Relaxed point defects in BaGe2 (I41/amd)

Each is one defect in a periodic cell, named by the atoms that it adds and removes. Nearby atoms may have rearranged, and its site needn't be the most stable one. Unless it was free, the lattice is the bulk crystal's, which may come from another functional.

One Ba vacancy (Ba15Ge32), relaxed in r2SCAN:
47
Lattice="-9.5866 0 0 4.7933 4.7933 14.7223 0 19.1732 29.4446" pbc="T T T"
Ge -7.209 1.15 3.059
Ge -2.377 1.15 3.059
Ge -4.793 3.595 7.972
Ge 0 3.595 7.951
Ge -4.793 3.595 10.431
Ge 0 3.595 10.41
Ba -4.793 6.002 12.93
Ba 0 6.004 12.866
Ge -7.097 8.388 14.176
Ge -2.49 8.388 14.176
Ge -2.349 6.011 15.344
Ge 2.349 6.011 15.344
Ba 0 8.388 16.566
Ge -7.171 10.833 17.781
Ge -2.416 10.833 17.781
Ge -4.793 10.692 18.949
Ge 0 10.779 19.006
Ba -2.407 8.388 20.196
Ba 2.407 8.388 20.196
Ba -7.177 13.182 20.259
Ba -2.409 13.182 20.259
Ge -4.793 10.778 21.417
Ge 0 10.787 21.461
Ge -4.793 13.182 22.702
Ge 0 13.182 22.715
Ba -2.399 10.787 23.924
Ba 2.399 10.787 23.924
Ba -7.188 15.576 23.924
Ba -2.399 15.576 23.924
Ge -4.793 13.182 25.145
Ge 0 13.182 25.174
Ge -2.389 13.182 26.431
Ge 2.389 13.182 26.431
Ba -4.793 15.566 27.588
Ba 0 15.568 27.652
Ge -7.195 17.975 28.842
Ge -2.391 17.975 28.842
Ge -2.445 15.559 30.066
Ge 2.445 15.559 30.066
Ba -4.793 17.975 31.285
Ba 0 17.975 31.282
Ge -4.793 20.377 33.728
Ge 0 20.465 33.672
Ge 0 20.379 36.139
Ge -4.793 20.369 36.183
Ge -2.394 22.768 41.109
Ge 2.394 22.768 41.109

One Ge vacancy (Ba16Ge31), relaxed in r2SCAN:
47
Lattice="-9.5866 0 0 4.7933 4.7933 14.7223 0 19.1732 29.4446" pbc="T T T"
Ge -7.114 1.198 3.031
Ge -2.472 1.198 3.031
Ba -7.186 3.565 5.518
Ba -2.401 3.565 5.518
Ge 0 3.446 8.014
Ge -4.793 3.607 7.961
Ge -4.793 3.602 10.415
Ge 0 3.59 10.462
Ba 0 5.992 12.837
Ba -4.793 5.992 12.876
Ge -7.178 8.363 14.105
Ge -2.409 8.363 14.105
Ge -2.334 5.992 15.321
Ge 2.334 5.992 15.321
Ba 0 8.41 16.541
Ba -4.793 8.328 16.618
Ge -7.179 10.785 17.785
Ge -2.408 10.785 17.785
Ge -4.793 10.785 19.017
Ge 0 10.785 19.019
Ge -4.793 10.785 21.458
Ge 0 10.785 21.466
Ge 0 13.17 22.684
Ge -4.793 13.331 22.736
Ba -2.422 10.785 23.904
Ba 2.422 10.785 23.904
Ba -7.216 15.578 23.949
Ba -2.371 15.578 23.949
Ge 0 13.175 25.138
Ge -4.793 13.187 25.184
Ge -2.392 13.174 26.378
Ge 2.392 13.174 26.378
Ba -4.793 15.578 27.63
Ba 0 15.578 27.6
Ge -7.202 18 28.828
Ge -2.385 18 28.828
Ge -2.355 15.578 30.066
Ge 2.355 15.578 30.066
Ba -4.793 17.953 31.263
Ba 0 18.035 31.34
Ge -4.793 20.372 33.657
Ba -2.401 18.004 34.963
Ba 2.401 18.004 34.963
Ge -4.793 20.372 36.141
Ge 0 20.372 36.192
Ge -2.401 22.775 41.1
Ge 2.401 22.775 41.1
